Relaxed structures from a DFT study of these cases:
- a single Co adatom on bare TiN(111), ending in Ti
- a 2-atom Co cluster on bare TiN(111), ending in Ti
- a 3-atom Co cluster on bare TiN(111), ending in Ti
- a 4-atom Co cluster on bare TiN(111), ending in Ti
- a 5-atom Co cluster on bare TiN(111), ending in Ti
- a 6-atom Co cluster on bare TiN(111), ending in Ti

They can include metastable forms and reference structures, such as a clean host or a free molecule. Learned potentials proposed many of the starting structures, and made any amorphous part.

A slab (CoN36O12Ti48, net moment 3.2 μB), relaxed in PBEsol with the first 48 atoms held:
97
Lattice="10.3475 0 0 -5.1737 8.9612 0 0 0 26.7" pbc="T T F"
O 1.725 0 2
O 6.898 0 2
O -0.862 1.494 2
O 4.311 1.494 2
O 1.725 2.987 2
O 6.898 2.987 2
O -0.862 4.481 2
O 4.311 4.481 2
O -3.449 5.974 2
O 1.725 5.974 2
O -0.862 7.468 2
O 4.311 7.468 2
Ti 3.449 0 2.95
Ti 8.623 0 2.95
Ti 0.862 1.494 2.95
Ti 6.036 1.494 2.95
Ti -1.725 2.987 2.95
Ti 3.449 2.987 2.95
Ti 0.862 4.481 2.95
Ti 6.036 4.481 2.95
Ti -1.725 5.974 2.95
Ti 3.449 5.974 2.95
Ti -4.312 7.468 2.95
Ti 0.862 7.468 2.95
N 0 0 4.17
N 5.174 0 4.17
N 2.587 1.494 4.17
N 7.761 1.494 4.17
N 0 2.987 4.17
N 5.174 2.987 4.17
N -2.587 4.481 4.17
N 2.587 4.481 4.17
N 0 5.974 4.17
N 5.174 5.974 4.17
N -2.587 7.468 4.17
N 2.587 7.468 4.17
Ti 1.725 0 5.389
Ti 6.898 0 5.389
Ti -0.862 1.494 5.389
Ti 4.311 1.494 5.389
Ti 1.725 2.987 5.389
Ti 6.898 2.987 5.389
Ti -0.862 4.481 5.389
Ti 4.311 4.481 5.389
Ti -3.449 5.974 5.389
Ti 1.725 5.974 5.389
Ti -0.862 7.468 5.389
Ti 4.311 7.468 5.389
N 3.453 0.005 6.613
N 0.864 1.499 6.612
N 6.038 1.488 6.612
N -1.721 2.982 6.612
N 3.451 2.991 6.612
N 0.856 4.48 6.612
N 6.04 4.473 6.604
N -1.729 5.974 6.612
N 3.441 5.974 6.604
N -4.308 7.475 6.604
N 0.856 7.469 6.612
N 3.451 8.958 6.611
Ti 0.011 0.008 7.838
Ti 5.173 0 7.849
Ti 2.594 1.506 7.839
Ti 7.768 1.481 7.838
Ti 0 2.987 7.849
Ti 5.184 2.978 7.838
Ti 2.574 4.486 7.839
Ti 7.762 4.467 7.838
Ti -0.014 5.974 7.839
Ti 5.173 5.974 7.8
Ti -2.585 7.481 7.838
Ti 2.574 7.462 7.838
N 4.308 4.474 9.027
N -3.442 5.974 9.028
N 4.308 7.474 9.028
N 1.729 0.008 9.068
N 4.311 1.496 9.07
N 9.485 1.491 9.07
N 1.727 2.988 9.07
N 6.903 2.978 9.069
N -0.864 4.482 9.07
N 1.715 5.974 9.069
N -0.864 7.466 9.07
N 1.727 8.96 9.07
Ti 0.865 1.484 10.144
Ti 6.038 1.503 10.144
Ti 8.614 2.99 10.144
Ti 0.869 4.488 10.144
Ti 0.869 7.461 10.144
Ti -1.734 8.959 10.144
Ti 3.454 2.995 10.153
Ti 5.994 4.554 10.17
Ti -1.733 5.974 10.153
Ti 3.534 5.974 10.171
Ti 5.994 7.395 10.171
Ti 3.453 8.954 10.153
Co 5.174 5.97 11.841

A slab (CoN36O12Ti48, net moment 9.2 μB), relaxed in r2SCAN+rVV10 with the first 48 atoms held:
97
Lattice="10.3475 0 0 -5.1737 8.9612 0 0 0 26.7" pbc="T T F"
O 1.725 0 2
O 6.898 0 2
O -0.862 1.494 2
O 4.311 1.494 2
O 1.725 2.987 2
O 6.898 2.987 2
O -0.862 4.481 2
O 4.311 4.481 2
O -3.449 5.974 2
O 1.725 5.974 2
O -0.862 7.468 2
O 4.311 7.468 2
Ti 3.449 0 2.95
Ti 8.623 0 2.95
Ti 0.862 1.494 2.95
Ti 6.036 1.494 2.95
Ti -1.725 2.987 2.95
Ti 3.449 2.987 2.95
Ti 0.862 4.481 2.95
Ti 6.036 4.481 2.95
Ti -1.725 5.974 2.95
Ti 3.449 5.974 2.95
Ti -4.312 7.468 2.95
Ti 0.862 7.468 2.95
N 0 0 4.17
N 5.174 0 4.17
N 2.587 1.494 4.17
N 7.761 1.494 4.17
N 0 2.987 4.17
N 5.174 2.987 4.17
N -2.587 4.481 4.17
N 2.587 4.481 4.17
N 0 5.974 4.17
N 5.174 5.974 4.17
N -2.587 7.468 4.17
N 2.587 7.468 4.17
Ti 1.725 0 5.389
Ti 6.898 0 5.389
Ti -0.862 1.494 5.389
Ti 4.311 1.494 5.389
Ti 1.725 2.987 5.389
Ti 6.898 2.987 5.389
Ti -0.862 4.481 5.389
Ti 4.311 4.481 5.389
Ti -3.449 5.974 5.389
Ti 1.725 5.974 5.389
Ti -0.862 7.468 5.389
Ti 4.311 7.468 5.389
N 3.453 0.005 6.63
N 0.865 1.499 6.63
N 6.038 1.488 6.63
N -1.721 2.983 6.63
N 3.451 2.991 6.627
N 0.857 4.48 6.63
N 6.039 4.475 6.621
N -1.728 5.974 6.627
N 3.443 5.974 6.621
N -4.308 7.473 6.621
N 0.857 7.468 6.63
N 3.451 8.958 6.627
Ti 5.174 5.974 7.828
Ti 0.01 0.008 7.865
Ti 5.174 0 7.88
Ti 2.591 1.502 7.869
Ti 7.765 1.486 7.869
Ti 0 2.987 7.88
Ti 5.184 2.979 7.865
Ti 2.575 4.485 7.865
Ti 7.763 4.468 7.865
Ti -0.009 5.974 7.869
Ti -2.585 7.48 7.865
Ti 2.575 7.463 7.865
N 1.731 0.011 9.077
N 6.899 0.001 9.095
N 4.31 1.494 9.095
N 9.484 1.493 9.094
N 1.726 2.986 9.095
N 6.904 2.977 9.077
N -0.862 4.482 9.095
N 4.313 4.483 9.058
N 1.712 5.974 9.077
N 6.896 5.974 9.057
N -0.862 7.466 9.095
N 4.313 7.466 9.057
Ti 0.866 1.478 10.213
Ti 6.04 1.509 10.213
Ti 3.462 3.01 10.22
Ti 8.608 2.991 10.213
Ti 0.874 4.492 10.213
Ti 6.017 4.514 10.203
Ti -1.751 5.974 10.22
Ti 3.488 5.974 10.203
Ti 6.017 7.434 10.203
Ti 0.874 7.457 10.213
Ti 3.462 8.938 10.22
Ti -1.74 8.957 10.213
Co 5.175 5.973 11.98

A slab (CoN36O12Ti48, net moment 4 μB), relaxed in RPBE with the first 48 atoms held:
97
Lattice="10.3475 0 0 -5.1737 8.9612 0 0 0 26.7" pbc="T T F"
O 1.725 0 2
O 6.898 0 2
O -0.862 1.494 2
O 4.311 1.494 2
O 1.725 2.987 2
O 6.898 2.987 2
O -0.862 4.481 2
O 4.311 4.481 2
O -3.449 5.974 2
O 1.725 5.974 2
O -0.862 7.468 2
O 4.311 7.468 2
Ti 3.449 0 2.95
Ti 8.623 0 2.95
Ti 0.862 1.494 2.95
Ti 6.036 1.494 2.95
Ti -1.725 2.987 2.95
Ti 3.449 2.987 2.95
Ti 0.862 4.481 2.95
Ti 6.036 4.481 2.95
Ti -1.725 5.974 2.95
Ti 3.449 5.974 2.95
Ti -4.312 7.468 2.95
Ti 0.862 7.468 2.95
N 0 0 4.17
N 5.174 0 4.17
N 2.587 1.494 4.17
N 7.761 1.494 4.17
N 0 2.987 4.17
N 5.174 2.987 4.17
N -2.587 4.481 4.17
N 2.587 4.481 4.17
N 0 5.974 4.17
N 5.174 5.974 4.17
N -2.587 7.468 4.17
N 2.587 7.468 4.17
Ti 1.725 0 5.389
Ti 6.898 0 5.389
Ti -0.862 1.494 5.389
Ti 4.311 1.494 5.389
Ti 1.725 2.987 5.389
Ti 6.898 2.987 5.389
Ti -0.862 4.481 5.389
Ti 4.311 4.481 5.389
Ti -3.449 5.974 5.389
Ti 1.725 5.974 5.389
Ti -0.862 7.468 5.389
Ti 4.311 7.468 5.389
N 3.452 0.004 6.662
N 0.864 1.498 6.662
N 6.038 1.489 6.662
N -1.722 2.984 6.662
N 3.451 2.99 6.661
N 0.858 4.48 6.662
N 6.039 4.476 6.654
N -1.728 5.974 6.661
N 3.443 5.974 6.654
N -4.309 7.473 6.653
N 0.858 7.469 6.662
N 3.451 8.958 6.661
Ti 0.009 0.007 7.92
Ti 5.174 0 7.93
Ti 2.593 1.504 7.92
Ti 7.767 1.483 7.92
Ti 0 2.987 7.93
Ti 5.183 2.98 7.92
Ti 2.576 4.485 7.92
Ti 7.762 4.47 7.92
Ti -0.012 5.974 7.92
Ti 5.174 5.974 7.887
Ti -2.585 7.479 7.92
Ti 2.576 7.463 7.92
N 4.309 4.476 9.136
N -3.444 5.974 9.136
N 4.309 7.472 9.136
N 1.731 0.011 9.167
N 6.9 0 9.17
N 4.31 1.495 9.17
N 9.484 1.492 9.17
N 1.727 2.987 9.17
N 6.905 2.976 9.167
N -0.863 4.483 9.17
N 1.712 5.974 9.167
N -0.863 7.466 9.17
Ti 0.862 1.487 10.299
Ti 6.036 1.5 10.3
Ti 3.453 2.994 10.308
Ti 8.617 2.99 10.299
Ti 0.868 4.485 10.3
Ti 6.007 4.531 10.315
Ti -1.733 5.974 10.307
Ti 3.507 5.974 10.315
Ti 6.007 7.417 10.316
Ti 0.868 7.464 10.299
Ti -1.731 8.958 10.299
Ti 3.453 8.954 10.307
Co 5.174 5.973 12.082

A slab (Co2N36O12Ti48), relaxed in PBEsol with the first 48 atoms held:
98
Lattice="10.3475 0 0 -5.1737 8.9612 0 0 0 26.7" pbc="T T F"
O 1.725 0 2
O 6.898 0 2
O -0.862 1.494 2
O 4.311 1.494 2
O 1.725 2.987 2
O 6.898 2.987 2
O -0.862 4.481 2
O 4.311 4.481 2
O -3.449 5.974 2
O 1.725 5.974 2
O -0.862 7.468 2
O 4.311 7.468 2
Ti 3.449 0 2.95
Ti 8.623 0 2.95
Ti 0.862 1.494 2.95
Ti 6.036 1.494 2.95
Ti -1.725 2.987 2.95
Ti 3.449 2.987 2.95
Ti 0.862 4.481 2.95
Ti 6.036 4.481 2.95
Ti -1.725 5.974 2.95
Ti 3.449 5.974 2.95
Ti -4.312 7.468 2.95
Ti 0.862 7.468 2.95
N 0 0 4.17
N 5.174 0 4.17
N 2.587 1.494 4.17
N 7.761 1.494 4.17
N 0 2.987 4.17
N 5.174 2.987 4.17
N -2.587 4.481 4.17
N 2.587 4.481 4.17
N 0 5.974 4.17
N 5.174 5.974 4.17
N -2.587 7.468 4.17
N 2.587 7.468 4.17
Ti 1.725 0 5.389
Ti 6.898 0 5.389
Ti -0.862 1.494 5.389
Ti 4.311 1.494 5.389
Ti 1.725 2.987 5.389
Ti 6.898 2.987 5.389
Ti -0.862 4.481 5.389
Ti 4.311 4.481 5.389
Ti -3.449 5.974 5.389
Ti 1.725 5.974 5.389
Ti -0.862 7.468 5.389
Ti 4.311 7.468 5.389
N 3.444 0.005 6.606
N 0.851 1.496 6.612
N 6.045 1.495 6.595
N -1.727 2.997 6.612
N 3.444 2.987 6.606
N 0.861 4.479 6.614
N 6.043 4.494 6.608
N -1.718 5.986 6.613
N 3.457 5.966 6.614
N -4.313 7.473 6.615
N 0.87 7.458 6.608
N 3.448 8.956 6.612
Ti 10.331 0 7.846
Ti 2.559 1.495 7.834
Ti 7.769 1.494 7.828
Ti -0.015 2.991 7.846
Ti 5.185 3 7.801
Ti -2.583 4.509 7.846
Ti 2.579 4.465 7.842
Ti 0.013 5.967 7.85
Ti 2.592 7.441 7.845
Ti -2.595 7.485 7.843
Ti 0.011 8.95 7.8
Ti 5.186 5.983 7.85
N 4.307 1.497 8.992
N 6.913 3 9.034
N 4.316 4.486 9.044
N -0.86 7.467 9.044
N 1.74 8.955 9.033
N 1.713 0.005 9.079
N 9.479 1.496 9.079
N 1.713 2.988 9.079
N -0.865 4.487 9.082
N -3.442 5.985 9.086
N 1.732 5.968 9.086
N 4.31 7.466 9.082
Ti 0.871 1.499 10.137
Ti 8.609 2.992 10.15
Ti 0.871 4.488 10.144
Ti -4.305 7.47 10.144
Ti 3.537 0.018 10.181
Ti 8.609 0.004 10.151
Ti 5.972 1.499 10.161
Ti 3.535 2.982 10.182
Ti 6.002 4.404 10.193
Ti -1.719 5.989 10.155
Ti 3.453 5.969 10.157
Ti 0.83 7.558 10.191
Co 5.119 0.15 11.841
Co 5.115 2.84 11.841

A slab (Co2N36O12Ti48, net moment 0.7 μB), relaxed in PBEsol with the first 48 atoms held:
98
Lattice="10.3475 0 0 -5.1737 8.9612 0 0 0 26.7" pbc="T T F"
O 1.725 0 2
O 6.898 0 2
O -0.862 1.494 2
O 4.311 1.494 2
O 1.725 2.987 2
O 6.898 2.987 2
O -0.862 4.481 2
O 4.311 4.481 2
O -3.449 5.974 2
O 1.725 5.974 2
O -0.862 7.468 2
O 4.311 7.468 2
Ti 3.449 0 2.95
Ti 8.623 0 2.95
Ti 0.862 1.494 2.95
Ti 6.036 1.494 2.95
Ti -1.725 2.987 2.95
Ti 3.449 2.987 2.95
Ti 0.862 4.481 2.95
Ti 6.036 4.481 2.95
Ti -1.725 5.974 2.95
Ti 3.449 5.974 2.95
Ti -4.312 7.468 2.95
Ti 0.862 7.468 2.95
N 0 0 4.17
N 5.174 0 4.17
N 2.587 1.494 4.17
N 7.761 1.494 4.17
N 0 2.987 4.17
N 5.174 2.987 4.17
N -2.587 4.481 4.17
N 2.587 4.481 4.17
N 0 5.974 4.17
N 5.174 5.974 4.17
N -2.587 7.468 4.17
N 2.587 7.468 4.17
Ti 1.725 0 5.389
Ti 6.898 0 5.389
Ti -0.862 1.494 5.389
Ti 4.311 1.494 5.389
Ti 1.725 2.987 5.389
Ti 6.898 2.987 5.389
Ti -0.862 4.481 5.389
Ti 4.311 4.481 5.389
Ti -3.449 5.974 5.389
Ti 1.725 5.974 5.389
Ti -0.862 7.468 5.389
Ti 4.311 7.468 5.389
N 3.454 0.004 6.616
N 0.856 1.492 6.612
N 6.04 1.486 6.605
N 3.437 2.99 6.602
N 8.619 2.989 6.604
N 0.855 4.488 6.612
N 6.039 4.492 6.605
N -1.718 5.986 6.614
N 3.454 5.975 6.616
N -4.302 7.471 6.614
N 0.871 7.468 6.614
N 3.457 8.953 6.614
Ti 2.569 1.497 7.836
Ti 7.765 1.466 7.83
Ti -0.013 2.989 7.833
Ti 5.164 2.989 7.789
Ti -2.584 4.508 7.83
Ti 2.569 4.481 7.837
Ti 0.016 8.959 7.849
Ti 0.005 5.987 7.851
Ti 5.189 5.978 7.85
Ti -2.573 7.479 7.854
Ti 2.601 7.46 7.852
Ti -5.169 8.95 7.851
N 4.315 1.491 9.028
N 6.889 2.991 8.965
N 4.317 4.491 9.029
N 1.732 0.003 9.083
N -0.854 1.48 9.065
N 1.708 2.991 9.066
N -0.856 4.501 9.067
N -3.441 5.984 9.085
N 1.731 5.977 9.083
N -0.857 7.476 9.089
N 4.318 7.465 9.091
N 1.734 8.956 9.082
Ti 0.869 1.506 10.145
Ti 3.523 2.994 10.126
Ti 8.571 2.99 10.127
Ti 0.868 4.48 10.146
Ti 3.469 0.031 10.164
Ti 8.619 0.024 10.164
Ti 6.048 1.572 10.202
Ti 6.042 4.412 10.204
Ti -1.726 5.966 10.164
Ti 3.468 5.957 10.165
Ti -4.303 7.466 10.155
Ti 0.872 7.481 10.154
Co 4.908 2.991 11.903
Co 7.183 2.973 11.883

A slab (Co2N36O12Ti48, net moment 1.7 μB), relaxed in PBEsol with the first 48 atoms held:
98
Lattice="10.3475 0 0 -5.1737 8.9612 0 0 0 26.7" pbc="T T F"
O 1.725 0 2
O 6.898 0 2
O -0.862 1.494 2
O 4.311 1.494 2
O 1.725 2.987 2
O 6.898 2.987 2
O -0.862 4.481 2
O 4.311 4.481 2
O -3.449 5.974 2
O 1.725 5.974 2
O -0.862 7.468 2
O 4.311 7.468 2
Ti 3.449 0 2.95
Ti 8.623 0 2.95
Ti 0.862 1.494 2.95
Ti 6.036 1.494 2.95
Ti -1.725 2.987 2.95
Ti 3.449 2.987 2.95
Ti 0.862 4.481 2.95
Ti 6.036 4.481 2.95
Ti -1.725 5.974 2.95
Ti 3.449 5.974 2.95
Ti -4.312 7.468 2.95
Ti 0.862 7.468 2.95
N 0 0 4.17
N 5.174 0 4.17
N 2.587 1.494 4.17
N 7.761 1.494 4.17
N 0 2.987 4.17
N 5.174 2.987 4.17
N -2.587 4.481 4.17
N 2.587 4.481 4.17
N 0 5.974 4.17
N 5.174 5.974 4.17
N -2.587 7.468 4.17
N 2.587 7.468 4.17
Ti 1.725 0 5.389
Ti 6.898 0 5.389
Ti -0.862 1.494 5.389
Ti 4.311 1.494 5.389
Ti 1.725 2.987 5.389
Ti 6.898 2.987 5.389
Ti -0.862 4.481 5.389
Ti 4.311 4.481 5.389
Ti -3.449 5.974 5.389
Ti 1.725 5.974 5.389
Ti -0.862 7.468 5.389
Ti 4.311 7.468 5.389
N 8.628 0.013 6.608
N 0.868 1.503 6.614
N 6.042 1.485 6.614
N 3.455 2.975 6.608
N 8.619 2.991 6.615
N 0.855 4.482 6.605
N 6.033 4.473 6.613
N -1.737 5.974 6.613
N 3.457 5.974 6.595
N -4.314 7.475 6.612
N 0.855 7.466 6.605
N -1.728 8.958 6.615
Ti 0.002 0.025 7.845
Ti -0.01 3.003 7.842
Ti 5.175 2.962 7.845
Ti 2.597 4.468 7.799
Ti 7.745 4.477 7.846
Ti -0.027 5.974 7.833
Ti 5.181 5.974 7.829
Ti -2.603 7.471 7.846
Ti 2.597 7.48 7.799
Ti -0.009 8.946 7.843
Ti 2.598 1.485 7.852
Ti 7.772 1.503 7.852
N 6.9 0.005 9.041
N 1.726 2.983 9.041
N 4.324 4.471 9.034
N 1.719 5.974 8.985
N 4.323 7.477 9.034
N 1.721 0.004 9.08
N -0.858 1.501 9.083
N 4.316 1.486 9.084
N 6.894 2.983 9.08
N -0.875 4.484 9.078
N 6.892 5.974 9.075
N -0.876 7.465 9.077
Ti 3.454 0.003 10.145
Ti -1.719 2.984 10.145
Ti 6.02 4.479 10.149
Ti -1.72 5.974 10.136
Ti 6.02 7.469 10.149
Ti 0.862 1.503 10.156
Ti 6.036 1.484 10.156
Ti 3.411 3.069 10.188
Ti 0.948 4.492 10.178
Ti 3.38 5.974 10.152
Ti 0.947 7.456 10.177
Ti 3.411 8.878 10.189
Co 2.498 4.635 11.838
Co 2.497 7.309 11.838

A slab (Co2N36O12Ti48, net moment 10.3 μB), relaxed in r2SCAN+rVV10 with the first 48 atoms held:
98
Lattice="10.3475 0 0 -5.1737 8.9612 0 0 0 26.7" pbc="T T F"
O 1.725 0 2
O 6.898 0 2
O -0.862 1.494 2
O 4.311 1.494 2
O 1.725 2.987 2
O 6.898 2.987 2
O -0.862 4.481 2
O 4.311 4.481 2
O -3.449 5.974 2
O 1.725 5.974 2
O -0.862 7.468 2
O 4.311 7.468 2
Ti 3.449 0 2.95
Ti 8.623 0 2.95
Ti 0.862 1.494 2.95
Ti 6.036 1.494 2.95
Ti -1.725 2.987 2.95
Ti 3.449 2.987 2.95
Ti 0.862 4.481 2.95
Ti 6.036 4.481 2.95
Ti -1.725 5.974 2.95
Ti 3.449 5.974 2.95
Ti -4.312 7.468 2.95
Ti 0.862 7.468 2.95
N 0 0 4.17
N 5.174 0 4.17
N 2.587 1.494 4.17
N 7.761 1.494 4.17
N 0 2.987 4.17
N 5.174 2.987 4.17
N -2.587 4.481 4.17
N 2.587 4.481 4.17
N 0 5.974 4.17
N 5.174 5.974 4.17
N -2.587 7.468 4.17
N 2.587 7.468 4.17
Ti 1.725 0 5.389
Ti 6.898 0 5.389
Ti -0.862 1.494 5.389
Ti 4.311 1.494 5.389
Ti 1.725 2.987 5.389
Ti 6.898 2.987 5.389
Ti -0.862 4.481 5.389
Ti 4.311 4.481 5.389
Ti -3.449 5.974 5.389
Ti 1.725 5.974 5.389
Ti -0.862 7.468 5.389
Ti 4.311 7.468 5.389
N 8.627 0.01 6.624
N 0.868 1.502 6.628
N 6.041 1.485 6.628
N -1.727 2.99 6.63
N 3.454 2.978 6.624
N 0.858 4.482 6.622
N 6.035 4.477 6.628
N -1.736 5.974 6.63
N 3.455 5.974 6.616
N -4.312 7.472 6.628
N 0.858 7.466 6.622
N -1.727 8.958 6.63
Ti 2.594 4.472 7.833
Ti 2.594 7.477 7.833
Ti 0.006 0.02 7.864
Ti 2.595 1.489 7.875
Ti 7.769 1.498 7.875
Ti -0.007 2.992 7.868
Ti 5.18 2.968 7.864
Ti 7.752 4.481 7.878
Ti -0.023 5.974 7.857
Ti 5.179 5.974 7.859
Ti -2.596 7.467 7.878
Ti -0.007 8.956 7.868
N 1.723 5.974 9.036
N 1.724 0.003 9.102
N 6.902 -0.001 9.075
N -0.859 1.498 9.092
N 4.315 1.489 9.092
N 1.728 2.988 9.075
N 6.897 2.984 9.102
N -0.874 4.482 9.085
N 4.317 4.467 9.058
N 6.895 5.974 9.101
N -0.874 7.467 9.085
N 4.317 7.481 9.058
Ti 3.464 0.003 10.213
Ti 0.856 1.513 10.222
Ti 6.029 1.475 10.222
Ti -1.71 2.984 10.213
Ti 3.439 3.033 10.211
Ti 0.902 4.495 10.208
Ti 6.008 4.479 10.22
Ti -1.713 5.974 10.211
Ti 3.421 5.974 10.202
Ti 0.902 7.454 10.208
Ti 6.008 7.469 10.22
Ti 3.439 8.915 10.211
Co 2.5 4.72 12.026
Co 2.501 7.23 12.026

A slab (Co2N36O12Ti48, net moment 3.6 μB), relaxed in RPBE with the first 48 atoms held:
98
Lattice="10.3475 0 0 -5.1737 8.9612 0 0 0 26.7" pbc="T T F"
O 1.725 0 2
O 6.898 0 2
O -0.862 1.494 2
O 4.311 1.494 2
O 1.725 2.987 2
O 6.898 2.987 2
O -0.862 4.481 2
O 4.311 4.481 2
O -3.449 5.974 2
O 1.725 5.974 2
O -0.862 7.468 2
O 4.311 7.468 2
Ti 3.449 0 2.95
Ti 8.623 0 2.95
Ti 0.862 1.494 2.95
Ti 6.036 1.494 2.95
Ti -1.725 2.987 2.95
Ti 3.449 2.987 2.95
Ti 0.862 4.481 2.95
Ti 6.036 4.481 2.95
Ti -1.725 5.974 2.95
Ti 3.449 5.974 2.95
Ti -4.312 7.468 2.95
Ti 0.862 7.468 2.95
N 0 0 4.17
N 5.174 0 4.17
N 2.587 1.494 4.17
N 7.761 1.494 4.17
N 0 2.987 4.17
N 5.174 2.987 4.17
N -2.587 4.481 4.17
N 2.587 4.481 4.17
N 0 5.974 4.17
N 5.174 5.974 4.17
N -2.587 7.468 4.17
N 2.587 7.468 4.17
Ti 1.725 0 5.389
Ti 6.898 0 5.389
Ti -0.862 1.494 5.389
Ti 4.311 1.494 5.389
Ti 1.725 2.987 5.389
Ti 6.898 2.987 5.389
Ti -0.862 4.481 5.389
Ti 4.311 4.481 5.389
Ti -3.449 5.974 5.389
Ti 1.725 5.974 5.389
Ti -0.862 7.468 5.389
Ti 4.311 7.468 5.389
N 3.455 5.974 6.648
N 8.627 0.01 6.656
N 0.867 1.501 6.662
N 6.041 1.486 6.662
N -1.727 2.991 6.664
N 3.454 2.978 6.657
N 0.858 4.483 6.654
N 6.033 4.475 6.662
N -1.735 5.974 6.662
N -4.314 7.473 6.661
N 0.857 7.466 6.654
N -1.728 8.958 6.664
Ti 0.004 0.021 7.922
Ti 2.596 1.486 7.931
Ti 7.771 1.503 7.928
Ti -0.006 3.001 7.922
Ti 5.176 2.966 7.925
Ti 2.596 4.47 7.887
Ti 7.747 4.481 7.927
Ti -0.023 5.976 7.913
Ti 5.178 5.972 7.913
Ti -2.6 7.469 7.927
Ti 2.597 7.477 7.887
Ti -0.007 8.948 7.922
N 6.9 0.003 9.147
N 1.725 2.984 9.148
N 4.321 4.47 9.141
N 1.723 5.975 9.104
N 4.32 7.478 9.142
N 1.722 0.002 9.18
N -0.854 1.504 9.175
N 4.318 1.483 9.179
N 6.895 2.986 9.179
N -0.875 4.483 9.172
N 6.893 5.974 9.177
N -0.876 7.466 9.169
Ti 0.859 1.504 10.31
Ti 6.04 1.481 10.313
Ti -1.718 2.984 10.298
Ti 3.424 3.043 10.323
Ti 0.926 4.495 10.325
Ti 6.02 4.479 10.307
Ti -1.718 5.977 10.293
Ti 3.4 5.975 10.308
Ti 0.925 7.456 10.323
Ti 6.019 7.468 10.304
Ti 3.427 8.908 10.318
Ti -1.717 8.96 10.298
Co 2.508 4.619 12.099
Co 2.503 7.341 12.083

A slab (Co3N36O12Ti48, net moment 0.3 μB), relaxed in PBEsol with the first 48 atoms held:
99
Lattice="10.3475 0 0 -5.1737 8.9612 0 0 0 26.7" pbc="T T F"
O 1.725 0 2
O 6.898 0 2
O -0.862 1.494 2
O 4.311 1.494 2
O 1.725 2.987 2
O 6.898 2.987 2
O -0.862 4.481 2
O 4.311 4.481 2
O -3.449 5.974 2
O 1.725 5.974 2
O -0.862 7.468 2
O 4.311 7.468 2
Ti 3.449 0 2.95
Ti 8.623 0 2.95
Ti 0.862 1.494 2.95
Ti 6.036 1.494 2.95
Ti -1.725 2.987 2.95
Ti 3.449 2.987 2.95
Ti 0.862 4.481 2.95
Ti 6.036 4.481 2.95
Ti -1.725 5.974 2.95
Ti 3.449 5.974 2.95
Ti -4.312 7.468 2.95
Ti 0.862 7.468 2.95
N 0 0 4.17
N 5.174 0 4.17
N 2.587 1.494 4.17
N 7.761 1.494 4.17
N 0 2.987 4.17
N 5.174 2.987 4.17
N -2.587 4.481 4.17
N 2.587 4.481 4.17
N 0 5.974 4.17
N 5.174 5.974 4.17
N -2.587 7.468 4.17
N 2.587 7.468 4.17
Ti 1.725 0 5.389
Ti 6.898 0 5.389
Ti -0.862 1.494 5.389
Ti 4.311 1.494 5.389
Ti 1.725 2.987 5.389
Ti 6.898 2.987 5.389
Ti -0.862 4.481 5.389
Ti 4.311 4.481 5.389
Ti -3.449 5.974 5.389
Ti 1.725 5.974 5.389
Ti -0.862 7.468 5.389
Ti 4.311 7.468 5.389
N 3.45 0.011 6.614
N 0.857 1.491 6.614
N 6.035 1.492 6.602
N -1.72 2.989 6.602
N 3.436 2.99 6.611
N 0.856 4.487 6.614
N 6.035 4.486 6.602
N -1.717 5.988 6.611
N 3.45 5.968 6.614
N -4.302 7.465 6.614
N 0.871 7.474 6.614
N 3.458 8.951 6.611
Ti 5.176 0.004 7.839
Ti 2.564 1.503 7.849
Ti 7.774 1.474 7.81
Ti -0.004 2.988 7.839
Ti 5.15 2.989 7.81
Ti -2.575 4.502 7.811
Ti 2.565 4.475 7.85
Ti 0.006 5.999 7.849
Ti 5.176 5.972 7.839
Ti -2.568 7.485 7.849
Ti 2.606 7.453 7.849
Ti 5.18 8.939 7.85
N -0.852 1.483 9.046
N 4.295 1.496 9.046
N 6.9 2.991 8.976
N -0.853 4.499 9.047
N 4.296 4.485 9.045
N -3.438 5.991 9.047
N 1.735 8.948 9.046
N 1.727 0.002 9.087
N 1.714 2.99 9.09
N 1.726 5.977 9.087
N -0.855 7.48 9.089
N 4.319 7.46 9.09
Ti 3.46 0.018 10.153
Ti 8.594 0.065 10.175
Ti 0.85 1.5 10.154
Ti 6.07 1.552 10.175
Ti 3.52 2.994 10.175
Ti 8.566 2.992 10.176
Ti 6.068 4.433 10.176
Ti 0.85 4.484 10.155
Ti -1.754 5.924 10.177
Ti 3.461 5.967 10.155
Ti -4.302 7.459 10.155
Ti 0.872 7.486 10.153
Co 7.596 1.78 11.93
Co 5.498 2.992 11.929
Co 7.595 4.196 11.93
